Relaxed point defects in Cu2ZnSiSeS3 (Cm)

Each is one defect in a periodic cell, named by the atoms that it adds and removes. Nearby atoms may have rearranged, and its site needn't be the most stable one. Unless it was free, the lattice is the bulk crystal's, which may come from another functional.

One S vacancy (Cu12S17Se6Si6Zn6, charge +2), loosely relaxed in r2SCAN:
47
Lattice="7.4847 -3.7285 -5.3202 3.7944 -7.457 5.3201 -3.7944 -7.457 -5.3201" pbc="T T T"
Zn 5.63 -11.709 -7.771
Se 3.61 -11.09 -6.706
S 3.761 -7.464 -6.727
Cu 6.989 -16.984 -5.715
Cu 3.742 -13.104 -5.381
Cu 7.428 -12.926 -5.324
Cu -0.026 -9.5 -5.312
Cu 3.677 -5.664 -5.308
Cu 7.463 -5.56 -5.345
Cu 7.473 -9.493 -5.248
Cu 3.724 -9.173 -5.238
S 1.859 -13.161 -4.069
S -1.933 -9.531 -4.094
S 1.815 -9.19 -4.05
S 5.593 -5.455 -4.057
S 5.643 -16.861 -4.002
S 5.574 -12.886 -4.039
S 5.602 -9.411 -4.02
S 1.813 -5.695 -3.994
Zn 5.584 -14.846 -2.765
Zn 1.912 -11.198 -2.784
Si 5.565 -11.147 -2.755
Si 1.816 -7.476 -2.762
Zn 1.957 -3.658 -2.806
Si 5.582 -3.725 -2.779
Zn 5.654 -7.425 -2.731
Si 9.307 -14.37 -2.371
S 3.846 -11.136 -1.456
S 7.627 -7.443 -1.464
S 3.874 -3.738 -1.48
Se 3.583 -14.971 -1.353
Se -0.112 -11.179 -1.388
Se 7.403 -11.155 -1.389
S 0.103 -7.433 -1.442
Se 3.62 -7.446 -1.373
Se -0.113 -3.826 -1.402
Cu 4.222 -12.995 -0.358
Cu 3.779 -9.398 0.013
Cu 7.598 -9.184 -0.007
Cu 3.795 -5.47 -0.026
S 1.855 -9.451 1.235
S 5.669 -9.176 1.226
S 1.899 -5.473 1.227
Zn 1.917 -7.395 2.512
Si 5.614 -7.444 2.507
Si 1.841 -3.784 2.547
S 3.882 -7.566 3.792

One S vacancy (Cu12S17Se6Si6Zn6, charge -2), loosely relaxed in r2SCAN:
47
Lattice="7.4847 -3.7285 -5.3202 3.7944 -7.457 5.3201 -3.7944 -7.457 -5.3201" pbc="T T T"
Se 3.71 -11.249 -6.88
S 3.851 -7.466 -6.827
Cu 3.796 -9.321 -5.506
Cu 3.831 -5.694 -5.435
Cu 3.617 -13.094 -5.349
Cu -0.075 -9.549 -5.349
Cu 7.37 -12.494 -5.152
Cu 7.391 -9.874 -5.197
S 1.91 -9.269 -4.276
S 1.909 -5.673 -4.258
S 5.6 -16.907 -4.067
S 5.635 -5.474 -4.094
S 1.741 -13.164 -4.045
S 5.455 -12.936 -3.963
S -1.866 -9.414 -3.968
S 5.507 -9.416 -3.983
S -1.878 -5.51 -3.984
Si 1.611 -7.474 -3.049
Zn 1.82 -11.103 -2.812
Zn 1.855 -3.794 -2.835
Si 5.628 -3.75 -2.768
Zn 5.635 -14.947 -2.738
Si 5.475 -11.166 -2.745
Zn 5.562 -7.413 -2.717
Zn -0.41 -7.504 -1.817
S 3.831 -3.765 -1.559
S 3.762 -11.154 -1.454
S 7.578 -7.45 -1.456
Se 3.436 -7.431 -1.5
Se 3.575 -14.949 -1.382
Se 7.334 -11.136 -1.396
Se -0.146 -11 -1.317
Se -0.107 -3.909 -1.345
Cu 3.681 -9.351 -0.055
Cu 3.677 -5.497 -0.068
Cu 0.067 -13.066 -0.013
Cu 3.718 -12.921 -0.033
Cu 7.484 -9.183 0.032
Cu 0.097 -1.844 -0.013
S 1.832 -9.422 1.293
S 5.551 -9.177 1.258
S 1.824 -5.452 1.285
Si 1.88 -11.233 2.507
Zn 1.884 -7.43 2.543
Si 5.547 -7.45 2.559
Si 1.832 -3.674 2.553
S 3.848 -7.454 3.892

One S vacancy (Cu12S17Se6Si6Zn6, charge +1, atomic moments summing to 0.7 μB), loosely relaxed in r2SCAN:
47
Lattice="7.4847 -3.7285 -5.3202 3.7944 -7.457 5.3201 -3.7944 -7.457 -5.3201" pbc="T T T"
Zn 5.639 -11.707 -7.799
S 3.775 -7.598 -6.809
Se 3.621 -11.122 -6.697
Cu 6.978 -16.956 -5.712
Cu 3.741 -13.132 -5.375
Cu 3.763 -5.754 -5.442
Cu 7.453 -12.893 -5.279
Cu -0.068 -9.494 -5.3
Cu 7.465 -9.483 -5.261
Cu 3.712 -9.195 -5.219
S 1.86 -13.153 -4.066
S -2.007 -9.522 -4.125
S 5.634 -16.876 -3.996
S 5.57 -12.882 -4.032
S 5.596 -9.425 -4.027
S 1.793 -9.205 -4.044
S 1.903 -5.71 -4.028
S 5.603 -5.477 -4.024
Zn 1.901 -11.197 -2.76
Si 1.824 -7.471 -2.778
Zn 1.935 -3.658 -2.785
Si 5.593 -3.736 -2.77
Zn 5.627 -14.834 -2.736
Si 5.558 -11.146 -2.744
Zn 5.637 -7.453 -2.723
Si 9.311 -13.87 -1.976
S 7.624 -7.457 -1.474
S 0.108 -7.445 -1.46
Se -0.115 -3.966 -1.536
S 3.881 -3.731 -1.48
Se 3.596 -14.968 -1.352
Se -0.14 -11.147 -1.391
S 3.841 -11.135 -1.44
Se 7.399 -11.145 -1.397
Se 3.614 -7.474 -1.362
Cu 4.258 -12.996 -0.349
Cu -0.136 -1.961 -0.2
Cu 7.596 -9.185 0
Cu 3.798 -5.476 -0.042
Cu 3.761 -9.418 0.067
S 5.678 -9.165 1.235
S 1.899 -5.46 1.215
S 1.854 -9.424 1.278
Zn 1.936 -7.4 2.451
Si 5.624 -7.435 2.516
Si 1.831 -3.77 2.52
S 3.905 -7.529 3.798

One S vacancy (Cu12S17Se6Si6Zn6, charge -1, atomic moments summing to 0.6 μB), loosely relaxed in r2SCAN:
47
Lattice="7.4847 -3.7285 -5.3202 3.7944 -7.457 5.3201 -3.7944 -7.457 -5.3201" pbc="T T T"
Se 3.704 -11.212 -6.81
S 3.84 -7.449 -6.805
Cu 3.633 -13.116 -5.358
Cu 7.388 -9.753 -5.381
Cu -0.065 -9.499 -5.353
Cu 3.744 -9.276 -5.437
Cu 3.782 -5.69 -5.375
Cu 7.365 -12.654 -5.33
S 1.869 -9.226 -4.184
S 1.868 -5.702 -4.169
S 5.605 -16.901 -4.057
S 5.636 -5.46 -4.088
S 1.766 -13.167 -4.05
S 5.506 -12.923 -4.017
S 5.555 -9.452 -4.035
S -1.877 -5.524 -3.955
S -1.85 -9.389 -3.944
Si 1.62 -7.469 -2.902
Si 5.508 -11.18 -2.752
Zn 1.852 -11.132 -2.805
Zn 5.595 -7.428 -2.767
Zn 1.884 -3.777 -2.807
Si 5.636 -3.738 -2.762
Zn 5.641 -14.933 -2.74
Zn -0.76 -7.525 -1.985
S 3.794 -11.163 -1.46
S 7.584 -7.46 -1.468
Se 3.485 -7.447 -1.467
S 3.858 -3.748 -1.526
Se 3.59 -14.92 -1.383
Se 7.35 -11.154 -1.389
Se -0.111 -3.859 -1.351
Se -0.141 -11.061 -1.338
Cu 3.704 -5.5 -0.061
Cu 0.07 -13.108 0.017
Cu 3.721 -12.908 -0.007
Cu 3.698 -9.373 -0.031
Cu 7.494 -9.187 0.025
Cu 0.108 -1.808 0.011
S 1.814 -9.425 1.265
S 5.573 -9.188 1.266
S 1.821 -5.463 1.251
Si 1.859 -11.222 2.516
Zn 1.899 -7.438 2.545
Si 1.826 -3.691 2.537
Si 5.565 -7.451 2.554
S 3.861 -7.455 3.88

One S vacancy (Cu12S17Se6Si6Zn6, charge -3, atomic moments summing to 0.5 μB), loosely relaxed in r2SCAN:
47
Lattice="7.4847 -3.7285 -5.3202 3.7944 -7.457 5.3201 -3.7944 -7.457 -5.3201" pbc="T T T"
Se 3.775 -11.233 -6.91
S 3.847 -7.471 -6.832
Cu 3.777 -9.326 -5.487
Cu 3.64 -13.067 -5.364
Cu 3.815 -5.711 -5.413
Cu -0.048 -9.544 -5.346
Cu 7.398 -12.433 -5.194
Cu 7.427 -9.923 -5.221
S 1.903 -9.252 -4.23
S 1.9 -5.696 -4.217
S 5.598 -16.902 -4.058
S 5.638 -5.48 -4.086
S 1.763 -13.158 -4.049
S 5.485 -12.934 -3.972
S -1.877 -9.421 -4.008
S 5.534 -9.423 -3.991
S -1.893 -5.516 -4.007
Si 1.517 -7.473 -2.932
Si 5.5 -11.165 -2.753
Zn 1.828 -11.103 -2.803
Zn 1.826 -3.826 -2.804
Zn 5.64 -14.941 -2.737
Zn 5.584 -7.427 -2.687
Si 5.631 -3.757 -2.746
Zn -0.673 -7.475 -1.869
S 3.783 -11.153 -1.457
Se 3.477 -7.429 -1.491
S 7.606 -7.439 -1.458
S 3.811 -3.761 -1.55
Se 3.575 -14.938 -1.382
Se 7.355 -11.145 -1.395
Se -0.119 -10.989 -1.305
Se -0.123 -3.922 -1.326
Cu 3.68 -9.342 -0.052
Cu 3.679 -5.501 -0.061
Cu 0.047 -13.07 -0.023
Cu 3.735 -12.909 -0.024
Cu 7.488 -9.176 0.026
Cu 0.082 -1.847 -0.034
S 1.819 -9.423 1.272
S 5.56 -9.196 1.27
S 1.826 -5.456 1.28
Si 1.884 -11.238 2.488
Si 5.559 -7.452 2.546
Zn 1.88 -7.439 2.498
Si 1.866 -3.666 2.537
S 3.859 -7.454 3.87

One Se vacancy (Cu12S18Se5Si6Zn6, charge +2), relaxed in r2SCAN:
47
Lattice="7.4847 -3.7285 -5.3202 3.7944 -7.457 5.3201 -3.7944 -7.457 -5.3201" pbc="T T T"
S 3.779 -7.54 -6.799
Cu 3.707 -5.758 -5.359
Cu -0.059 -9.385 -5.302
Cu 3.789 -13.504 -5.04
Cu 3.796 -8.87 -5.048
S 5.608 -16.883 -4.087
S 1.833 -13.161 -4.053
S -1.971 -9.436 -4.064
S 1.841 -9.21 -4.052
S -1.998 -5.478 -4.054
S 5.626 -5.495 -4.072
S 5.657 -12.908 -4.044
S 5.647 -9.491 -4.035
S 1.849 -5.73 -4.025
Zn -1.373 -7.45 -3.092
Si 5.056 -3.731 -3.126
Zn 1.772 -3.72 -2.765
Zn 5.606 -14.871 -2.743
Zn 1.919 -11.194 -2.745
Si 5.558 -11.204 -2.717
Si 1.874 -7.474 -2.744
Zn 5.63 -7.523 -2.737
S 7.605 -7.355 -1.497
S 3.823 -3.72 -1.451
Se 3.611 -14.903 -1.374
Se -0.116 -11.16 -1.38
S 3.848 -11.217 -1.426
Se 7.398 -11.175 -1.36
S 0.168 -7.466 -1.437
Se 3.665 -7.482 -1.344
Se -0.175 -3.758 -1.336
Cu -0.019 -13.164 -0.083
Cu 7.49 -9.118 -0.056
Cu -0.011 -1.737 -0.069
Cu 3.764 -9.477 0.03
Cu 0.04 -9.209 -0.001
Cu 0.036 -5.734 0.012
Cu 3.754 -5.494 -0.023
Cu 3.735 -12.969 0.06
S 1.88 -9.471 1.298
S 5.64 -9.192 1.275
S 1.889 -5.434 1.271
Si 5.587 -7.453 2.55
Zn 1.908 -7.446 2.532
Si 1.835 -11.201 2.572
Si 1.873 -3.715 2.563
S 3.866 -7.457 3.825

One Se vacancy (Cu12S18Se5Si6Zn6, charge -2), relaxed in r2SCAN:
47
Lattice="7.4847 -3.7285 -5.3202 3.7944 -7.457 5.3201 -3.7944 -7.457 -5.3201" pbc="T T T"
Zn 3.753 -11.168 -6.837
S 3.838 -7.675 -6.776
Cu 3.66 -5.85 -5.45
Cu -0.028 -9.49 -5.335
Cu 3.893 -12.881 -5.225
Cu 3.892 -9.474 -5.2
S 5.521 -16.85 -4.213
S 5.535 -5.514 -4.214
S 1.914 -13.174 -4.103
S 1.911 -9.191 -4.106
S 1.848 -5.744 -4.073
S 5.762 -12.95 -3.981
S -1.9 -9.406 -4.048
S 5.778 -9.437 -3.977
S -1.944 -5.525 -4.02
Si 5.668 -3.725 -2.943
Zn 5.684 -15.006 -2.784
Zn 1.946 -11.17 -2.834
Zn 5.723 -7.375 -2.793
Zn 1.926 -3.758 -2.77
Si 5.647 -11.195 -2.744
Si 1.795 -7.471 -2.749
S 0.085 -7.465 -1.559
S 3.91 -3.722 -1.565
S 3.894 -11.199 -1.48
S 7.668 -7.243 -1.47
Se 3.659 -14.917 -1.399
Se -0.075 -11.173 -1.431
Se 3.687 -7.453 -1.421
Se -0.111 -3.747 -1.42
Se 7.44 -11.188 -1.334
Cu 0.095 -9.161 -0.076
Cu 7.445 -9.068 -0.146
Cu 0.117 -5.768 -0.077
Cu 3.798 -5.44 -0.064
Cu 0.014 -13.133 -0.019
Cu 3.717 -12.942 0.028
Cu 3.749 -9.43 -0.027
Cu 0.035 -1.781 -0.009
S 5.636 -9.189 1.246
S 1.891 -9.453 1.312
S 1.928 -5.466 1.284
Si 1.857 -11.28 2.503
Si 5.644 -7.452 2.527
Si 1.894 -3.642 2.483
Zn 1.982 -7.452 2.566
S 3.947 -7.458 3.849

One Se vacancy (Cu12S18Se5Si6Zn6, charge -1, atomic moments summing to 0.6 μB), relaxed in r2SCAN:
47
Lattice="7.4847 -3.7285 -5.3202 3.7944 -7.457 5.3201 -3.7944 -7.457 -5.3201" pbc="T T T"
S 3.835 -7.558 -6.829
Zn 3.759 -11.176 -6.692
Cu 3.703 -5.792 -5.407
Cu 3.861 -13.221 -5.253
Cu -0.033 -9.466 -5.313
Cu 3.865 -9.148 -5.233
S 5.589 -5.468 -4.152
S 5.572 -16.893 -4.14
S 1.898 -13.166 -4.096
S 5.74 -9.465 -4.057
S 1.903 -9.2 -4.098
S 1.862 -5.735 -4.076
S 5.725 -12.937 -4.046
S -1.899 -9.403 -4.024
S -1.934 -5.519 -4.006
Zn 5.654 -14.977 -2.794
Zn 1.913 -11.167 -2.79
Si 5.625 -11.197 -2.765
Si 1.797 -7.461 -2.753
Zn 5.687 -7.415 -2.835
Zn 1.908 -3.75 -2.777
Si 5.617 -3.726 -2.832
S 0.084 -7.473 -1.573
S 3.892 -11.203 -1.49
S 7.646 -7.359 -1.528
S 3.878 -3.714 -1.517
Se 3.661 -14.907 -1.39
Se -0.101 -11.188 -1.415
Se 7.443 -11.185 -1.38
Se 3.694 -7.47 -1.435
Se -0.113 -3.728 -1.407
Cu 0.104 -9.163 -0.09
Cu 7.492 -9.117 -0.104
Cu 0.124 -5.771 -0.104
Cu 3.803 -5.467 -0.073
Cu 0.034 -13.148 -0.009
Cu 3.724 -12.931 0.039
Cu 3.775 -9.439 -0.032
Cu 0.056 -1.763 -0.013
S 5.655 -9.186 1.247
S 1.906 -9.44 1.278
S 1.929 -5.478 1.25
Si 1.887 -11.251 2.475
Zn 2.003 -7.452 2.531
Si 5.648 -7.455 2.536
Si 1.908 -3.67 2.455
S 3.947 -7.453 3.842

One Cu vacancy (Cu11S18Se6Si6Zn6, charge -1), relaxed in r2SCAN:
47
Lattice="7.4847 -3.7285 -5.3202 3.7944 -7.457 5.3201 -3.7944 -7.457 -5.3201" pbc="T T T"
S 3.826 -7.453 -6.783
Se 3.591 -11.187 -6.7
Cu 3.732 -13.174 -5.328
Cu -0.044 -9.428 -5.332
Cu 3.714 -9.208 -5.327
Cu 3.72 -5.703 -5.327
S 5.655 -16.937 -4.072
S 1.846 -13.199 -4.054
S 5.611 -12.937 -4.055
S 5.595 -9.46 -4.05
S 5.594 -5.455 -4.051
S -1.982 -5.429 -4.072
S -1.926 -9.438 -4.042
S 1.827 -9.21 -4.036
S 1.823 -5.729 -4.048
Zn 5.661 -14.982 -2.793
Si 5.569 -11.204 -2.772
Si 1.796 -7.467 -2.766
Zn -1.883 -7.398 -2.809
Zn 5.657 -7.45 -2.779
Zn 1.892 -3.729 -2.761
Si 5.561 -3.698 -2.779
Zn 1.826 -11.212 -2.724
S 3.847 -11.197 -1.476
S 0.08 -7.471 -1.469
S 7.607 -7.459 -1.476
S 3.849 -3.736 -1.459
Se 3.636 -14.909 -1.402
Se 7.395 -11.18 -1.394
Se 3.625 -7.463 -1.387
Se -0.13 -3.707 -1.373
Se -0.166 -11.302 -1.335
Cu 0.008 -9.277 -0.063
Cu 3.715 -12.939 0.014
Cu 3.759 -9.451 -0.002
Cu 7.566 -9.202 0.008
Cu -0.003 -5.705 -0.021
Cu 3.76 -5.484 0.001
Cu -0.004 -1.697 -0.031
S 1.873 -9.435 1.282
S 5.652 -9.207 1.251
S 1.863 -5.449 1.262
Si 1.852 -11.204 2.537
Si 5.575 -7.482 2.559
Zn 1.989 -7.443 2.58
Si 1.869 -3.717 2.57
S 3.918 -7.392 3.867

One Zn vacancy (Cu12S18Se6Si6Zn5, charge -2), loosely relaxed in r2SCAN:
47
Lattice="7.4847 -3.7285 -5.3202 3.7944 -7.457 5.3201 -3.7944 -7.457 -5.3201" pbc="T T T"
Se 3.665 -11.186 -6.819
S 3.819 -7.441 -6.792
Cu 3.699 -13.1 -5.389
Cu 3.704 -9.276 -5.391
Cu 7.489 -16.884 -5.263
Cu -0.057 -9.454 -5.263
Cu 3.713 -5.716 -5.314
Cu 7.506 -5.486 -5.272
S 5.587 -12.921 -4.066
S 5.606 -9.457 -4.078
S 5.564 -16.912 -4.025
S 1.847 -13.181 -4.039
S -1.925 -9.461 -4
S 1.863 -9.181 -4.05
S 1.838 -5.719 -4.029
S -1.93 -5.444 -4.01
S 5.578 -5.444 -4.047
Zn 5.656 -14.916 -2.759
Zn 1.864 -11.164 -2.766
Si 5.565 -11.182 -2.79
Zn 5.679 -7.451 -2.798
Si 1.765 -7.46 -2.716
Zn 1.869 -3.743 -2.726
Si 5.601 -3.732 -2.698
S 3.853 -11.186 -1.475
S 0.059 -7.458 -1.533
S 7.619 -7.473 -1.478
Se 3.633 -14.906 -1.354
Se -0.145 -11.208 -1.374
Se 7.374 -11.183 -1.381
Se 3.668 -7.454 -1.406
Se -0.163 -3.702 -1.374
S 3.835 -3.719 -1.448
Cu 0.005 -9.164 -0.052
Cu 0.027 -5.75 -0.059
Cu 3.726 -12.901 0.041
Cu 3.75 -9.425 -0.011
Cu 7.502 -9.2 0.001
Cu 3.759 -5.486 -0.007
S 1.862 -9.404 1.274
S 5.619 -9.187 1.295
S 1.869 -5.507 1.276
Si 1.833 -11.2 2.499
Si 1.848 -3.71 2.5
Zn 1.945 -7.457 2.567
Si 5.604 -7.45 2.584
S 3.895 -7.454 3.892

One Zn vacancy (Cu12S18Se6Si6Zn5, charge -1, atomic moments summing to 0.9 μB), relaxed in r2SCAN:
47
Lattice="7.4847 -3.7285 -5.3202 3.7944 -7.457 5.3201 -3.7944 -7.457 -5.3201" pbc="T T T"
Se 3.681 -11.182 -6.821
S 3.814 -7.446 -6.79
Cu 3.693 -13.094 -5.399
Cu 3.703 -9.272 -5.397
Cu 7.499 -16.88 -5.288
Cu -0.065 -9.457 -5.265
Cu 3.711 -5.719 -5.321
S 5.589 -12.915 -4.066
S 5.61 -9.458 -4.073
S 5.574 -16.908 -4.025
S 1.843 -13.183 -4.035
S -1.927 -9.463 -3.997
S 1.859 -9.189 -4.048
S 1.837 -5.717 -4.027
S -1.932 -5.445 -4.007
S 5.587 -5.444 -4.046
Zn 5.643 -14.911 -2.759
Zn 1.88 -11.172 -2.765
Si 5.564 -11.184 -2.778
Zn 5.666 -7.45 -2.793
Si 1.781 -7.461 -2.721
Zn 1.878 -3.739 -2.728
Si 5.597 -3.728 -2.698
S 0.049 -7.464 -1.554
S 3.855 -11.187 -1.465
S 7.612 -7.468 -1.472
Se -0.133 -11.195 -1.367
Se 7.373 -11.18 -1.363
Se 3.664 -7.453 -1.392
Se -0.152 -3.713 -1.362
S 3.836 -3.719 -1.443
Se 3.633 -14.908 -1.342
Cu 0.01 -9.15 -0.07
Cu 0.029 -5.769 -0.083
Cu 3.721 -12.907 0.04
Cu 3.747 -9.425 -0.012
Cu 7.499 -9.195 0.002
Cu 3.754 -5.485 -0.008
Cu 0.031 -1.762 0.027
S 1.862 -9.406 1.28
S 5.616 -9.188 1.297
S 1.865 -5.504 1.279
Si 1.832 -11.202 2.502
Si 1.846 -3.71 2.508
Zn 1.925 -7.457 2.571
Si 5.613 -7.452 2.587
S 3.885 -7.453 3.886

One Si vacancy (Cu12S18Se6Si5Zn6, charge -4), loosely relaxed in r2SCAN:
47
Lattice="7.4847 -3.7285 -5.3202 3.7944 -7.457 5.3201 -3.7944 -7.457 -5.3201" pbc="T T T"
Se 3.599 -11.208 -6.753
S 3.841 -7.469 -6.747
Cu 7.475 -16.89 -5.328
Cu 3.722 -13.158 -5.323
Cu 7.418 -12.889 -5.308
Cu 0.013 -9.544 -5.295
Cu 7.436 -9.498 -5.311
Cu 3.672 -9.266 -5.291
Cu 3.679 -5.676 -5.305
S 1.82 -9.214 -4.083
S 1.826 -5.689 -4.102
S 5.6 -5.469 -4.061
S 5.594 -16.899 -4.017
S 1.849 -13.173 -4.014
S 5.567 -12.956 -3.979
S -1.918 -9.459 -4.042
S 5.582 -9.43 -4.007
S -1.935 -5.47 -4.036
Zn 1.934 -11.053 -2.903
Zn 1.892 -3.851 -2.92
Si 5.546 -11.161 -2.757
Si 5.545 -3.766 -2.762
Zn 5.64 -14.926 -2.651
Zn -1.714 -7.477 -2.622
Zn 5.518 -7.459 -2.574
S 3.846 -11.163 -1.476
S 7.635 -7.457 -1.465
S 3.824 -3.751 -1.512
Se -0.108 -11.19 -1.387
Se 7.436 -11.168 -1.441
S 0.102 -7.468 -1.395
Se 3.518 -7.437 -1.446
Se -0.124 -3.728 -1.39
Se 3.588 -14.928 -1.313
Cu 3.793 -9.304 -0.071
Cu 3.813 -5.582 -0.069
Cu 3.787 -12.857 0.027
Cu 7.519 -9.213 -0.008
Cu 0 -1.754 -0.008
S 1.87 -9.474 1.247
S 1.889 -5.419 1.225
S 5.637 -9.181 1.288
Zn 1.944 -7.433 2.439
Si 1.848 -11.191 2.561
Si 5.629 -7.454 2.551
Si 1.872 -3.727 2.555
S 3.878 -7.459 3.829

One Si vacancy (Cu12S18Se6Si5Zn6, charge -3, atomic moments summing to 0.8 μB), relaxed in r2SCAN:
47
Lattice="7.4847 -3.7285 -5.3202 3.7944 -7.457 5.3201 -3.7944 -7.457 -5.3201" pbc="T T T"
S 3.85 -7.463 -6.754
Se 3.602 -11.206 -6.736
Cu 7.471 -16.886 -5.325
Cu 3.715 -13.159 -5.314
Cu 7.406 -12.853 -5.323
Cu 0.028 -9.527 -5.312
Cu 7.426 -9.535 -5.342
Cu 3.678 -9.264 -5.306
Cu 3.676 -5.676 -5.312
S 1.833 -9.221 -4.101
S 1.829 -5.688 -4.102
S 5.59 -16.899 -4.008
S 1.843 -13.169 -4.006
S 5.567 -12.95 -3.976
S -1.917 -9.462 -4.046
S 5.588 -9.436 -4.008
S -1.933 -5.474 -4.038
S 5.602 -5.466 -4.05
Zn 1.911 -11.05 -2.875
Zn 1.883 -3.849 -2.899
Si 5.549 -3.761 -2.756
Zn 5.646 -14.925 -2.657
Si 5.547 -11.164 -2.748
Zn -1.725 -7.481 -2.634
Zn 5.547 -7.461 -2.59
S 3.839 -11.151 -1.461
S 0.131 -7.476 -1.453
S 7.638 -7.454 -1.459
Se 3.532 -7.439 -1.471
S 3.821 -3.762 -1.486
Se -0.113 -11.176 -1.375
Se 7.425 -11.168 -1.419
Se -0.125 -3.744 -1.382
Se 3.588 -14.919 -1.317
Cu 3.795 -9.29 -0.076
Cu 3.812 -5.597 -0.071
Cu 3.803 -12.862 0.015
Cu 7.516 -9.206 -0.001
Cu -0.004 -1.765 -0.013
S 1.869 -9.463 1.249
S 1.885 -5.431 1.229
S 5.632 -9.185 1.292
Si 1.852 -11.192 2.549
Zn 1.935 -7.437 2.468
Si 5.615 -7.457 2.559
Si 1.868 -3.728 2.553
S 3.872 -7.459 3.843

One interstitial S atom (Cu12S19Se6Si6Zn6, charge -2), loosely relaxed in r2SCAN:
49
Lattice="7.4847 -3.7285 -5.3202 3.7944 -7.457 5.3201 -3.7944 -7.457 -5.3201" pbc="T T T"
S 3.822 -7.495 -6.771
Se 3.62 -11.209 -6.738
Cu -0.192 -9.532 -5.538
Cu 3.728 -5.626 -5.442
Cu 3.768 -13.138 -5.26
Cu 3.7 -9.261 -5.324
S 1.663 -9.236 -4.299
S 1.749 -5.678 -4.3
S 5.641 -9.479 -4.127
S -1.95 -9.41 -4.051
S -1.907 -5.491 -4.086
S 5.583 -5.452 -4.109
S 5.641 -16.916 -4.02
S 5.694 -12.907 -4.034
S 2.188 -12.77 -3.692
Si 1.698 -7.452 -3.128
Si 5.666 -11.155 -2.768
Zn 5.609 -7.457 -2.838
Zn -1.879 -7.439 -2.807
Si 5.574 -3.764 -2.771
Zn 5.63 -14.918 -2.731
Si 9.261 -7.372 -2.714
Zn 1.938 -4.044 -2.667
Zn 1.996 -10.797 -2.6
Se 3.432 -7.578 -1.866
Se 7.592 -11.16 -1.557
S 0.105 -7.441 -1.617
Se 3.587 -14.923 -1.435
S 4.015 -11.003 -1.391
S 7.521 -7.42 -1.41
S 3.914 -3.966 -1.414
Se -0.142 -3.767 -1.375
Se -0.175 -11.122 -1.346
Cu 3.666 -12.892 -0.211
Cu 7.56 -9.271 -0.07
Cu 0.005 -13.133 -0.002
Cu 0.073 -9.112 -0.041
Cu 0.07 -5.769 -0.044
Cu -0.003 -1.771 -0.02
Cu 4.113 -9.7 0.417
Cu 4.061 -5.167 0.444
S 4.196 -7.428 0.692
S 1.914 -9.608 1.239
S 1.875 -5.286 1.28
S 6.029 -9.538 1.576
Zn 2.294 -7.452 2.3
Si 5.523 -7.436 2.385
Si 1.833 -11.254 2.551
S 3.955 -7.447 3.946

One interstitial S atom (Cu12S19Se6Si6Zn6, charge -1, atomic moments summing to 0.8 μB), relaxed in r2SCAN:
49
Lattice="7.4847 -3.7285 -5.3202 3.7944 -7.457 5.3201 -3.7944 -7.457 -5.3201" pbc="T T T"
S 3.839 -7.483 -6.791
Se 3.624 -11.202 -6.737
Cu -0.161 -9.519 -5.486
Cu 3.727 -5.648 -5.43
Cu 7.491 -16.861 -5.302
Cu 3.783 -13.136 -5.287
Cu 3.722 -9.242 -5.347
Cu 7.478 -5.513 -5.318
S 1.714 -9.235 -4.269
S 1.757 -5.701 -4.285
S 5.637 -9.473 -4.123
S -1.942 -9.419 -4.051
S -1.9 -5.482 -4.089
S 5.578 -5.456 -4.101
S 5.629 -16.918 -4.025
S 5.688 -12.908 -4.043
S 2.179 -12.813 -3.74
Si 1.704 -7.461 -3.087
Zn 5.661 -14.917 -2.754
Si 5.671 -11.159 -2.783
Zn 5.617 -7.464 -2.839
Zn -1.878 -7.438 -2.809
Si 5.591 -3.762 -2.777
Si 9.272 -7.385 -2.728
Zn 1.945 -4.03 -2.692
Zn 1.956 -10.848 -2.615
Se 3.451 -7.516 -1.806
S 0.099 -7.45 -1.606
Se 7.567 -11.167 -1.525
Se 3.615 -14.939 -1.436
Se -0.172 -11.143 -1.354
S 3.988 -11.044 -1.427
S 7.538 -7.428 -1.426
S 3.91 -3.911 -1.427
Se -0.123 -3.752 -1.393
Cu 3.671 -12.906 -0.201
Cu 7.574 -9.261 -0.062
Cu 0.058 -9.128 -0.054
Cu 0.05 -5.758 -0.064
Cu 4.061 -9.597 0.296
Cu 4.041 -5.203 0.413
S 4.202 -7.412 0.779
S 1.898 -9.568 1.233
S 1.855 -5.321 1.27
S 5.967 -9.521 1.504
Zn 2.233 -7.452 2.401
Si 5.543 -7.449 2.447
Si 1.852 -11.24 2.539
S 3.965 -7.453 3.981

One interstitial Se atom (Cu12S18Se7Si6Zn6, charge -2), loosely relaxed in r2SCAN:
49
Lattice="7.4847 -3.7285 -5.3202 3.7944 -7.457 5.3201 -3.7944 -7.457 -5.3201" pbc="T T T"
Zn 5.541 -11.255 -8.034
Se 3.404 -11.121 -6.867
S 3.988 -7.464 -6.618
S 3.969 -14.407 -6.385
Cu 3.43 -9.194 -5.386
Cu 3.682 -5.567 -5.402
Cu -0.153 -9.545 -5.31
Cu 4.103 -12.769 -4.778
S 4.997 -10.54 -4.472
S 5.534 -5.323 -4.15
S 5.547 -16.783 -4.148
S 1.835 -5.761 -4.058
S 2.016 -13.132 -3.994
S -2.007 -9.463 -4.044
S 1.703 -9.222 -4.001
S -1.992 -5.498 -3.996
S 5.987 -13.3 -3.651
Se 6.916 -8.497 -3.634
Si 8.908 -7.577 -2.876
Zn 1.922 -3.695 -2.891
Si 5.483 -3.597 -2.948
Si 1.772 -7.476 -2.752
Si 5.531 -11.441 -2.704
Zn 1.854 -11.201 -2.639
Zn 5.758 -15.208 -2.474
Zn 5.803 -6.857 -2.384
S 3.828 -3.733 -1.562
Se -0.257 -11.18 -1.485
Se 3.652 -7.587 -1.458
Se -0.017 -3.662 -1.498
Se 7.408 -11.035 -1.378
S 0.073 -7.474 -1.434
Se 3.615 -14.982 -1.298
S 3.845 -11.291 -1.336
Cu 0.559 -5.666 -0.243
Cu 4.134 -5.565 -0.232
Cu -0.006 -13.073 -0.079
Cu 7.489 -8.955 -0.129
Cu 0.031 -9.317 -0.047
Cu -0.016 -1.691 -0.049
Cu 3.695 -13.024 0.101
Cu 3.791 -9.496 0.052
S 2.336 -5.524 1.15
S 5.677 -9.117 1.233
S 1.898 -9.473 1.277
Zn 1.941 -7.404 2.452
Si 1.893 -11.204 2.571
Si 5.644 -7.427 2.566
S 3.901 -7.419 3.826
